Relaxed structures: amorphous Nb32Zr7Te61 oxide

A learned potential made each cell by melting and quenching, and DFT then relaxed it at 0 K.

A cell of the glass, with its volume free (Nb10O67Te19Zr2), relaxed in r2SCAN+rVV10:
98
Lattice="11.2734 0 0 0 11.2734 0 0 0 11.2734" pbc="T T T"
O 4.656 6.958 0.158
Nb 8.059 8.745 0.376
Nb 1.891 4.558 0.552
Te 10.937 10.937 0.638
Te 8.779 3.012 0.686
O 9.789 7.985 0.739
O 2.014 0.573 0.901
Nb 5.219 3.018 0.925
O 7.126 2.299 1.188
O 4.659 1.202 1.301
O 3.605 3.94 1.284
O 6.257 4.873 1.256
O 6.981 7.386 1.264
O 2.955 8.906 1.431
O 9.736 1.61 1.478
O 2.395 6.223 1.546
O 0.814 3.683 1.657
Te 3.858 7.409 1.877
Te 0.001 7.632 1.864
O 8.026 9.66 2.114
Te 3.307 0.171 2.226
O 10.895 9.255 2.802
Te 6.88 10.951 2.866
O 10.344 6.431 2.954
Te 10.986 1.956 3.337
Te 6.307 5.361 3.343
O 3.138 1.693 3.362
O 10.051 3.548 3.372
O 5.619 3.587 3.465
O 5.832 9.432 3.64
O 8.511 0.403 3.68
O 8.081 4.908 3.667
O 1.512 11.101 3.909
Te 2.255 4.371 3.979
O 1.46 8.134 4.064
O 3.249 6.014 4.338
Nb 9.909 5.224 4.51
O 1.054 2.675 4.66
O 0.739 5.302 4.71
Te 0.437 9.719 4.657
O 6.371 0.271 4.848
O 3.764 10.834 4.991
O 10.201 1.427 5.11
O 4.055 8.231 5.065
Nb 2.846 1.28 5.323
O 5.825 5.206 5.345
O 3.276 3.461 5.365
O 9.112 6.668 5.431
O 8.326 9.483 5.481
Te 5.244 9.757 5.47
Te 8.267 0.715 5.577
O 7.51 2.46 5.635
Zr 5.564 3.099 5.642
Te 2.461 7.357 5.58
O 10.136 4.161 6.076
O 1.653 9.272 6.308
O 4.388 1.608 6.395
O 6.644 7.496 6.368
O 1.491 1.03 6.536
O 10.701 8.317 6.478
Zr 0.048 2.575 6.667
Te 8.616 8.092 6.654
Nb 5.921 5.95 7.159
O 4.035 6.561 7.368
O 5.783 3.987 7.451
O 9.971 1.673 7.848
O 7.786 5.702 7.809
O 1.403 3.443 7.872
Nb 0.425 8.902 8.014
O 5.486 9.554 8.374
O 10.4 10.254 8.376
O 1.711 7.418 8.488
Te 8.19 4.051 8.652
O 1.849 10.083 8.664
O 7.772 11.239 8.812
Te 3.02 3.164 8.884
Te 0.186 5.86 9.046
O 10.563 7.533 9.036
Nb 9.489 0.467 9.224
O 2.833 1.273 9.178
O 5.55 6.283 9.236
Te 3.646 7.104 9.223
O 9.882 4.628 9.257
Te 5.773 10.873 9.583
O 2.96 5.439 9.763
O 7.736 7.459 10.22
Nb 2.249 11.031 10.185
O 8.781 2.153 10.26
O 7.441 4.611 10.311
O 11.259 0.759 10.369
O 5.024 3.021 10.449
O 1.946 3.25 10.434
O 3.921 10.407 10.548
O 0.464 5.749 10.904
Nb 6.497 6.247 11.011
O 0.833 9.707 11.045
O 6.615 9.896 11
O 9.301 10.44 10.966

A cell of the glass, with its volume free (Nb10O67Te19Zr2), relaxed in r2SCAN+rVV10:
98
Lattice="11.5836 0 0 0 11.5836 0 0 0 11.5836" pbc="T T T"
O 8.03 9.741 0.013
Te 5.867 10.7 0.051
O 4.989 4.255 0.151
Te 3.521 5.585 0.209
Nb 11.118 7.866 0.535
O 5.819 8.803 0.471
Te 9.491 10.858 0.482
O 2.905 8.654 0.597
Te 1.13 1.992 0.993
O 9.549 2.615 1.204
O 4.623 6.521 1.383
O 10.174 9.357 1.492
O 2.879 4.497 1.718
O 1.687 10.579 1.824
O 8.602 0.063 1.918
O 7.862 7.32 1.85
O 11.492 0.974 2.054
O 11.34 6.995 2.051
Zr 4.246 8.331 2.085
O 2.553 1.835 2.196
O 4.56 10.416 2.155
Te 8.783 5.772 2.463
O 7.161 4.836 2.605
O 4.84 2.902 3.014
Zr 9.544 1.454 3.185
O 7.577 2.198 3.221
Te 4.298 0.198 3.412
O 1.059 3.592 3.411
Nb 3.015 3.724 3.411
Nb 0.896 11.084 3.392
O 3.117 7.492 3.591
O 5.758 8.327 3.554
O 10.421 11.126 3.616
O 10.05 3.409 3.841
Nb 6.436 3.487 3.791
O 4.64 5.05 3.993
O 9.023 6.349 4.199
O 0.463 9.378 4.177
O 2.737 11.071 4.27
Te 10.088 9.322 4.359
O 0.599 1.092 4.551
Te 11.373 4.454 4.644
O 5.59 11.082 4.584
O 3.042 2.35 4.907
O 2.352 5.138 4.866
Te 3.753 6.406 4.976
Nb 6.283 9.128 5.095
O 8.031 10.133 5.089
O 9.033 1.141 5.255
O 7.205 4.688 5.34
O 6.117 2.533 5.545
O 7.228 7.659 5.889
O 10.101 7.839 5.931
Te 1.63 1.748 6.025
O 0.424 3.264 6.076
O 10.364 10.307 6.055
O 4.833 9.12 6.219
O 9.915 4.894 6.308
Nb 8.559 6.201 6.275
Nb 8.688 11.431 6.48
Te 5.157 1.015 6.742
O 6.821 0.082 7.017
Nb 6.448 3.918 7.003
O 4.809 4.767 7.105
O 2.651 2.803 7.512
O 7.443 5.434 7.667
Te 10.258 8.652 7.683
O 9.72 0.788 7.944
O 8.029 2.889 7.92
Te 3.241 9.727 7.9
O 8.646 9.776 7.902
O 5.567 2.32 8.013
Te 9.844 2.663 8.098
Te 2.807 4.582 8.055
O 0.419 6.995 8.115
O 9.197 7.111 8.05
O 4.198 11.359 8.053
Te 6.444 9.227 8.487
O 4.516 8.737 8.89
O 1.082 4.406 9.141
Te 11.287 5.731 9.247
O 2.165 10.056 9.419
O 3.742 4.151 9.601
O 7.036 7.925 9.661
O 6.359 10.627 9.758
O 9.873 2.813 10.044
Te 5.824 4.9 10.131
O 4.781 6.428 10.261
O 0.297 6.46 10.889
O 8.132 0.821 10.977
O 7.226 5.798 11.208
O 9.415 7.498 11.213
O 4.053 10.865 11.156
Te 8.408 2.598 11.336
O 0.506 9.307 11.26
O 1.544 0.593 11.392
Nb 2.184 10.227 11.405
Nb 7.569 7.681 11.528

A cell of the glass, with its volume free (Nb10O67Te19Zr2), relaxed in r2SCAN+rVV10:
98
Lattice="11.5555 0 0 0 11.5555 0 0 0 11.5555" pbc="T T T"
O 6.808 0.63 0.142
Te 11.03 1.65 0.088
Te 8.319 10.753 0.16
O 2.281 5.818 0.321
Te 3.412 4.271 0.364
Te 6.75 7.432 0.781
O 0.858 0.815 1.044
Nb 10.637 8.512 1.184
O 2.913 8.609 1.331
Nb 5.321 1.032 1.481
O 1.961 3.501 1.529
O 6.048 5.795 1.57
O 0.499 7.059 1.698
O 10.144 1.997 1.995
O 8.789 11.001 2.022
O 3.477 1.304 2.055
O 9.175 8.174 2.072
O 5.674 10.817 2.182
Te 2.284 7.242 2.405
O 6.091 8.199 2.408
O 0.085 9.705 2.373
O 6.215 1.989 2.623
Te 1.77 1.926 2.661
Te 9.156 0.984 3.235
O 7.676 4.624 3.3
Te 6.153 5.786 3.519
O 4.883 4.39 3.579
Te 6.411 9.81 3.631
O 1.898 11.441 3.703
O 1.976 8.39 3.945
O 10.584 4.86 3.988
O 10.637 0.166 4.095
Te 0.526 10.294 4.116
O 2.755 3.059 4.158
O 4.734 9.43 4.308
O 4.055 6.547 4.598
O 9.152 2.582 4.749
Nb 8.908 4.343 4.742
O 1.541 5.61 4.651
Nb 3.305 4.706 4.827
O 6.438 11.515 4.832
Te 5.13 1.32 4.987
O 9.455 6.68 5.263
Nb 11.427 5.673 5.521
Zr 3.518 8.346 5.493
O 7.383 5.111 5.931
O 6.743 7.866 5.931
O 6.228 2.436 6.007
O 4.232 0.529 6.436
O 4.068 4.202 6.396
O 2.233 9.692 6.413
O 9.97 4.58 6.51
Nb 8.173 7.01 6.597
O 0.044 7.238 6.65
O 0.787 4.388 6.759
O 2.759 6.982 7.004
O 1.457 0.419 7.14
O 4.486 9.335 7.099
Zr 6.032 4.106 7.199
O 8.875 8.759 7.257
O 10.375 2.059 7.587
Nb 3.185 10.947 7.67
Te 6.174 9.844 7.885
O 10.619 10.65 7.941
Te 11.032 3.826 8.049
O 5.519 5.938 7.978
Te 1.372 7.733 7.987
Nb 0.061 0.72 8.259
O 7.65 3.846 8.447
O 8.532 6.31 8.399
O 0.912 2.635 8.718
Te 2.983 2.942 8.747
O 3.144 1.124 8.931
O 5.113 3.076 8.852
Te 9.689 9.284 8.865
O 4.979 10.904 8.903
O 6.239 8.353 8.972
O 0.89 6.22 9.11
O 2.251 10.165 9.111
O 8.261 10.369 9.417
Nb 5.023 6.755 9.574
O 3.362 7.869 9.643
Te 8.235 4.98 9.848
O 0.14 0.512 10.107
Te 6.372 2.028 10.108
O 4.172 5.256 10.257
O 6.783 6.061 10.442
O 2.537 3.206 10.604
O 1.062 8.489 10.907
Te 2.746 9.266 10.865
O 7.264 3.455 10.953
O 11.381 4.574 10.989
Nb 0.475 6.184 11.063
O 9.316 0.759 11.201
O 10.395 7.104 11.323
O 4.927 2.122 11.357
O 5.19 7.771 11.406
O 10.068 9.816 11.432

A cell of the glass, with its volume free (Nb10O69Te19Zr3), relaxed in r2SCAN+rVV10:
101
Lattice="11.5113 0 0 0 11.5113 0 0 0 11.5113" pbc="T T T"
O 4.129 11.149 0.016
O 11.078 10.768 0.068
O 6.616 10.923 0.083
O 10.672 1.808 0.247
O 9.279 8.691 0.204
O 2.688 7.397 0.268
O 0.207 8.231 0.299
O 1.655 0.837 0.497
Te 7.291 1.15 0.465
O 3.801 4.705 0.491
Nb 10.287 3.65 0.625
Te 5.691 4.41 0.743
O 6.004 6.312 0.666
Te 1.976 9.09 0.794
O 10.762 5.514 1.031
Nb 3.479 1.208 1.063
O 5.677 1.74 1.245
O 8.645 3.437 1.288
Nb 10.283 7.263 1.485
Te 1.998 4.441 1.674
Zr 5.118 10.094 1.653
O 8.348 0.545 1.923
O 6.485 8.682 1.908
O 8.431 6.982 2.019
O 2.938 2.827 2.111
O 0.312 3.376 2.194
O 3.482 8.973 2.23
O 3.693 0.099 2.487
O 1.082 9.377 2.489
O 10.93 7.459 3.073
O 6.148 11.133 3.102
Te 7.44 7.881 3.379
O 8.449 9.445 3.686
Te 7.803 0.045 3.78
O 7.315 2.069 3.984
Te 0.752 2.393 3.975
Te 8.155 3.794 3.966
Nb 2.277 9.17 3.982
O 1.696 3.999 4.236
O 6.453 4.595 4.154
O 10.42 2.564 4.368
O 2.161 7.406 4.427
O 8.699 6.67 4.638
O 4.074 9.716 4.69
Te 4.87 3.302 4.873
O 3.978 4.974 5.116
O 1.218 10.168 5.135
O 11.215 5.33 5.187
Zr 1.796 5.616 5.582
Te 4.927 6.945 5.699
O 10.677 8.545 5.718
O 6.594 11.175 5.675
O 3.478 2.25 5.848
O 8.643 3.707 5.794
Nb 10.121 6.71 5.782
Te 10.667 10.381 5.941
O 0.648 2.236 6.12
Te 5.018 10.365 6.219
Nb 10.251 2.831 6.491
O 5.862 3.317 6.517
O 5.72 8.636 6.515
O 6.238 6.049 6.744
O 3.451 6.867 6.812
O 1.947 4.326 7.048
O 0.62 6.746 7.012
O 8.994 10.028 7.052
O 9.65 1.259 7.157
Nb 2.369 2.474 7.393
O 9.245 6.357 7.374
O 0.006 10.501 7.615
O 2.37 0.509 7.787
O 10.484 4.035 7.849
Te 5.878 4.595 8.011
Te 1.95 10.185 8.041
Te 8.16 11.245 8.246
O 7.686 4.252 8.298
O 3.873 3.099 8.418
Te 0.902 6.144 8.779
Nb 9.199 5.296 9.046
O 3.901 9.545 9.029
O 6.892 9.923 8.971
O 5.373 0.67 9.153
O 1.535 2.813 9.215
O 1.783 7.775 9.172
O 10.721 6.609 9.494
O 5.679 6.976 9.521
O 3.349 5.54 9.583
O 9.311 10.996 9.725
O 1.396 10.436 9.8
Nb 5.27 10.622 9.915
Zr 3.718 7.521 9.993
Nb 3.006 3.701 10.086
O 8.126 6.198 10.225
O 9.899 4.057 10.351
O 6.014 3.926 10.533
Te 10.49 9.321 10.452
Te 0.329 0.781 10.661
O 3.79 2.292 10.96
Te 6.767 7.593 10.963
O 5.045 8.757 11.246
O 1.403 4.02 11.44

A cell of the glass, with its volume free (Nb10O67Te19Zr2), relaxed in r2SCAN+rVV10:
98
Lattice="11.5148 0 0 0 11.5148 0 0 0 11.5148" pbc="T T T"
O 5.391 4.281 0.273
O 10.976 4.422 0.25
Te 1.951 10.591 0.37
O 3.496 2.438 0.541
O 6.209 1.779 0.575
O 9.139 2.402 0.601
O 2.572 5.1 0.632
O 8.974 9.032 0.697
O 5.574 10.347 0.663
Zr 2.941 7.089 0.981
Nb 10.976 2.834 1.207
O 8.008 0.056 1.345
Nb 7.397 9.718 1.295
O 8.563 5.65 1.397
O 0.959 6.858 1.653
Te 3.028 3.766 1.838
O 6.462 8.012 1.775
O 0.883 9.756 1.94
O 3.058 10.981 1.923
O 1.279 3.117 2.008
O 4.505 6.222 2.16
O 11.025 1.147 2.363
Te 11.024 7.741 2.428
O 3.2 8.329 2.624
O 10.179 3.708 2.792
O 7.452 3.486 2.856
Nb 8.821 4.963 3.075
Te 5.523 7.35 3.284
O 7.561 9.819 3.331
Te 10.54 11.142 3.3
Te 2.347 9.807 3.394
O 10.232 6.354 3.46
O 6.825 6.047 3.728
Te 6.503 2.28 3.918
O 0.467 8.303 3.968
O 9.157 0.229 4.457
O 2.668 3.228 4.489
O 0.316 11.295 4.665
O 5.507 3.704 4.805
O 4.053 9.602 4.834
Te 0.66 2.917 5.015
O 8.503 4.909 5.064
Nb 8.11 9.955 5.11
O 9.737 9.052 5.214
O 7.75 2.315 5.304
O 4.966 1.308 5.561
Nb 6.77 5.125 5.702
O 6.904 8.638 5.803
O 1.914 8.144 5.924
Nb 3.66 2.646 6.004
Nb 11.5 8.253 5.973
O 10.767 1.931 6.138
O 0.529 4.396 6.107
O 5.515 6.498 6.117
O 7.466 11.356 6.227
O 1.759 1.869 6.271
Nb 8.981 1.273 6.516
Te 3.41 9.282 6.561
O 2.331 10.792 6.673
O 10.991 6.731 6.841
Zr 0.43 0.073 6.852
O 3.73 4.305 6.867
O 7.822 6.324 7.136
O 0.073 9.542 7.228
O 9.882 11.338 7.21
O 6.653 3.981 7.254
Te 6.632 7.729 7.45
O 4.967 10.506 7.445
Te 5.588 0.743 7.541
O 3.929 1.716 7.814
O 9.599 4.485 7.885
Nb 11.385 5.122 7.928
O 8.512 2.212 8.036
O 8.11 8.985 8.063
O 1.778 5.792 8.183
Te 3.599 5.485 8.385
Nb 7.9 4.061 8.699
O 0.692 0.676 8.769
O 0.408 3.418 8.806
O 6.287 5.412 9.384
O 5.784 0.275 9.647
O 3.524 4.129 9.62
O 11.037 6.047 9.554
Te 1.426 2.13 9.682
Te 8.867 9.065 9.823
O 7.04 2.851 9.978
O 8.494 7.262 10.078
O 8.723 4.76 10.371
Te 5.012 10.213 10.38
O 7.244 9.678 10.611
O 3.442 11.288 10.746
Te 5.025 2.681 10.765
O 4.482 6.892 10.954
O 0.298 1.867 11.183
Te 6.12 5.97 11.186
Te 9.918 5.976 11.152
Te 7.896 1.26 11.317
O 2.529 8.847 11.434

A cell of the glass, with its volume free (Nb10O67Te19Zr2), relaxed in r2SCAN+rVV10:
98
Lattice="11.3982 0 0 0 11.3982 0 0 0 11.3982" pbc="T T T"
Te 5.028 6.211 0.142
O 6.156 2.115 0.324
O 0.643 7.003 0.279
O 3.383 5.428 0.631
O 3.869 0.587 0.719
O 11.119 3.614 0.7
O 0.46 10.119 0.791
O 6.53 10.858 0.909
Nb 1.467 8.446 1.03
Te 7.287 9.133 1.017
O 3.527 8.312 1.107
O 8.875 2.524 1.225
Te 7.169 3.28 1.421
O 1.373 1.132 1.636
O 8.886 4.952 2.333
O 5.894 8.599 2.336
Nb 10.39 3.969 2.395
O 11.274 8.171 2.49
O 4.598 3.814 2.615
Te 3.099 5.037 2.592
O 2.097 9.841 2.62
Te 0.642 11.023 2.62
O 6.683 1.974 2.916
O 4.557 6.386 2.853
O 2.147 7.162 2.872
Te 4.022 8.248 2.924
O 0.197 5.277 3.037
Te 5.227 0.742 3.169
O 10.441 2.655 3.78
Nb 0.228 7.051 3.886
O 1.634 0.411 4.249
O 4.312 1.852 4.449
Te 8.173 10.367 4.409
O 6.093 11.117 4.435
O 8.752 0.737 4.483
O 3.564 4.839 4.641
O 9.905 6.704 4.627
O 9.975 9.714 4.599
Te 5.108 3.663 4.701
Te 8.037 6.126 4.918
O 8.105 3.582 5.073
O 0.823 8.432 5.226
Nb 9.383 2.382 5.409
O 1.342 5.918 5.426
O 1.707 3.184 5.52
O 7.462 7.853 5.544
O 5.961 5.629 5.696
Nb 1.469 1.395 5.808
Te 11.16 9.613 6.232
O 11.13 1.269 6.272
O 10.441 3.835 6.307
O 7.847 10.247 6.285
Nb 2.296 4.809 6.441
Te 5.007 7.094 6.398
O 4.273 3.428 6.476
O 8.434 5.869 6.782
O 10.038 8.298 6.937
O 8.402 1.497 7.038
O 2.808 1.041 7.139
O 5.621 0.76 7.205
O 3.651 6.047 7.178
Te 10.149 5.119 7.624
Zr 8.124 8.277 7.605
Nb 7.355 0.185 7.729
Nb 4.297 2.015 7.879
O 1.097 4.861 7.938
O 6.085 7.196 7.941
O 1.105 9.527 7.876
O 3.66 8.731 8.214
O 6.585 9.58 8.309
O 6.108 2.975 8.529
O 9.015 10.381 8.492
O 3.009 3.407 8.594
O 9.097 3.831 8.582
Te 1.733 8.13 8.943
Te 6.918 4.498 9.167
O 8.683 7.151 9.203
Nb 5.167 8.761 9.322
O 11.075 8.136 9.537
O 6.938 0.489 9.598
O 4.242 1.274 9.629
O 0.345 2.841 9.569
Te 1.731 4.081 9.837
Te 10.118 10.704 10.012
O 10.56 5.305 10.076
O 4.292 7.111 10.092
O 9.638 1.119 10.278
O 4.775 10.213 10.33
O 5.401 4.701 10.431
O 2.063 9.042 10.541
Zr 9.885 3.099 10.572
Te 10.06 7.014 10.659
O 7.875 3.93 10.76
Nb 5.566 0.537 10.879
O 6.538 8.272 10.921
O 8.984 9.841 11.221
Te 2.248 0.984 11.302
O 2.494 2.845 11.274
